Relaxed point defects in SrCaLaBiO6 (Pc)

Each is one defect in a periodic cell, named by the atoms that it adds and removes. Nearby atoms may have rearranged, and its site needn't be the most stable one. Unless it was free, the lattice is the bulk crystal's, which may come from another functional.

Sr in place of one La atom (Bi20Ca20La19O120Sr21, charge -1), loosely relaxed in r2SCAN:
200
Lattice="11.695 -6.0679 8.3809 11.6971 -6.0679 -8.4181 5.8469 12.1359 8.3902" pbc="T T T"
Bi 8.843 -4.56 -6.307
O 13.015 -5.703 -5.864
O 9.457 -4.829 -4.324
O 15.431 -4.816 -4.326
Sr 14.6 -7.276 -4.208
Sr 11.858 -4.204 -4.238
Sr 14.614 -1.223 -4.221
O 17.021 -7.897 -4.119
O 11.191 -1.751 -4.097
O 19.293 -8.763 -2.55
O 12.827 -5.83 -2.597
O 12.774 0.324 -2.618
O 7.604 -2.691 -2.531
O 13.518 -2.618 -2.449
Bi 17.616 -7.565 -2.121
Ca 8.87 -4.57 -2.123
Ca 14.683 -4.571 -2.136
Bi 5.927 -1.501 -2.102
Bi 11.778 -1.496 -2.111
Ca 14.702 1.495 -2.118
O 15.892 -6.46 -1.618
O 16.481 -3.197 -1.576
O 10.043 -0.387 -1.596
O 15.905 -0.383 -1.612
O 16.478 2.871 -1.572
O 10.618 -3.172 -1.522
O 18.341 -7.31 -0.134
La 14.78 -1.868 -0.064
O 6.651 -1.246 -0.115
O 12.486 -1.225 -0.109
O 18.349 -1.24 -0.131
La 20.648 -7.948 -0.046
Sr 11.696 -4.853 -0.021
Sr 17.534 -4.846 -0.028
La 8.957 -1.866 -0.032
Sr 5.842 1.217 -0.008
Sr 11.696 1.225 -0.018
Sr 17.545 1.23 -0.021
La 14.797 4.202 -0.043
O 19.933 -10.312 0.068
O 8.259 -4.237 0.096
O 14.1 -4.236 0.086
O 19.944 -4.233 0.074
O 8.252 1.832 0.099
O 14.104 1.84 0.088
O 15.69 -6.362 1.55
O 21.552 -6.353 1.546
O 15.705 5.782 1.542
O 22.173 -9.402 1.582
O 22.212 -3.369 1.646
O 4.04 -0.282 1.556
O 9.855 -0.292 1.574
O 15.697 -0.288 1.551
O 10.531 -3.38 1.68
O 16.371 -3.376 1.659
O 4.704 2.679 1.677
O 10.524 2.693 1.668
O 16.373 2.699 1.661
Ca 17.615 -7.55 2.069
Ca 23.473 -7.583 2.086
Bi 8.848 -4.568 2.096
Bi 14.692 -4.568 2.083
Bi 20.538 -4.568 2.074
Ca 5.934 -1.488 2.093
Ca 11.778 -1.486 2.086
Ca 17.615 -1.486 2.07
Bi 3.001 1.504 2.101
Bi 8.85 1.502 2.097
Bi 14.696 1.503 2.086
Bi 20.545 1.502 2.078
Ca 5.931 4.579 2.092
Ca 11.77 4.577 2.082
Ca 17.624 4.593 2.083
O 1.937 3.27 2.545
O 12.931 6.479 2.541
O 19.384 -8.92 2.599
O 12.959 -5.665 2.588
O 18.8 -5.659 2.567
O 7.704 -2.871 2.648
O 13.548 -2.87 2.638
O 19.394 -2.865 2.618
O 7.122 0.4 2.599
O 12.963 0.405 2.59
O 18.811 0.4 2.57
O 7.709 3.202 2.645
O 13.549 3.201 2.634
O 19.399 3.197 2.627
O 9.567 -4.826 4.084
O 15.425 -4.825 4.068
O 21.25 -4.812 4.066
La 23.56 -4.212 4.146
O 9.574 1.247 4.087
O 15.417 1.243 4.076
O 21.268 1.234 4.064
La 23.562 1.877 4.144
O 9.585 7.314 4.081
La 11.897 7.939 4.15
Sr 14.619 -7.29 4.179
Sr 20.475 -7.297 4.162
La 11.865 -4.195 4.163
La 17.723 -4.192 4.153
Sr 8.771 -1.222 4.192
Sr 14.618 -1.221 4.183
Sr 20.461 -1.227 4.172
La 6.018 1.875 4.169
La 11.875 1.872 4.167
La 17.721 1.874 4.153
Sr 14.619 4.849 4.182
Sr 8.773 4.851 4.19
O 17.025 -7.904 4.28
O 11.179 -1.828 4.292
O 17.025 -1.831 4.279
O 22.871 -1.84 4.272
O 5.333 4.245 4.299
O 11.18 4.235 4.293
O 17.021 4.222 4.282
O 18.622 -5.774 5.746
O 18.625 0.289 5.748
O 24.47 0.292 5.734
O 12.781 -5.779 5.751
O 25.146 -2.688 5.845
O 6.934 0.292 5.762
O 12.777 0.292 5.761
O 6.94 6.362 5.766
O 12.773 6.362 5.768
O 13.446 -2.696 5.857
O 19.293 -2.693 5.856
O 19.287 3.347 5.854
O 7.607 3.38 5.876
O 13.448 3.373 5.866
O 7.599 9.441 5.867
Ca 8.849 -4.58 6.288
Ca 14.703 -4.577 6.27
Ca 20.542 -4.581 6.274
Bi 11.772 -1.504 6.293
Bi 17.615 -1.499 6.284
Bi 23.466 -1.501 6.27
Ca 8.852 1.488 6.29
Ca 14.7 1.486 6.283
Ca 20.548 1.485 6.269
Bi 5.926 4.572 6.298
Bi 11.773 4.568 6.293
Bi 17.625 4.568 6.281
Ca 8.86 7.564 6.287
O 15.883 -6.474 6.771
O 10.631 -3.209 6.824
O 16.477 -3.201 6.823
O 22.317 -3.197 6.818
O 10.038 -0.404 6.786
O 15.883 -0.403 6.785
O 21.732 -0.404 6.768
O 10.63 2.867 6.841
O 16.471 2.869 6.828
O 22.321 2.869 6.816
O 10.036 5.665 6.79
O 15.887 5.669 6.782
O 10.628 8.942 6.846
La 20.638 -1.873 8.346
O 12.487 -1.247 8.281
O 18.344 -1.24 8.27
O 24.187 -1.25 8.257
La 20.631 4.204 8.335
O 12.494 4.822 8.283
O 18.327 4.794 8.288
O 6.641 10.888 8.285
Sr 11.707 -4.84 8.4
La 14.784 -1.887 8.382
Sr 11.692 1.214 8.398
Sr 17.544 1.228 8.379
Sr 23.383 1.218 8.373
La 8.948 4.196 8.367
La 14.8 4.199 8.35
Sr 11.7 7.292 8.385
La 8.945 10.279 8.379
O 14.124 -4.249 8.463
O 14.099 1.838 8.487
O 19.953 1.832 8.478
O 8.259 7.907 8.496
O 15.716 -0.278 9.946
O 21.541 -0.297 9.943
O 22.211 2.702 10.044
O 9.852 5.775 9.962
O 15.696 5.771 9.958
O 16.368 2.697 10.063
O 10.528 8.76 10.073
Bi 14.692 1.501 10.486
Bi 20.544 1.501 10.479
Ca 11.773 4.577 10.487
Ca 17.621 4.58 10.482
O 12.958 0.404 10.976
O 18.811 0.402 10.978
O 13.547 3.199 11.035
O 19.393 3.195 11.032
O 12.959 6.471 10.983
O 15.415 1.246 12.474
La 17.717 1.866 12.554
Sr 14.614 4.846 12.581
O 17.019 4.231 12.683
Bi 17.62 4.569 14.68
O 15.884 5.666 15.173
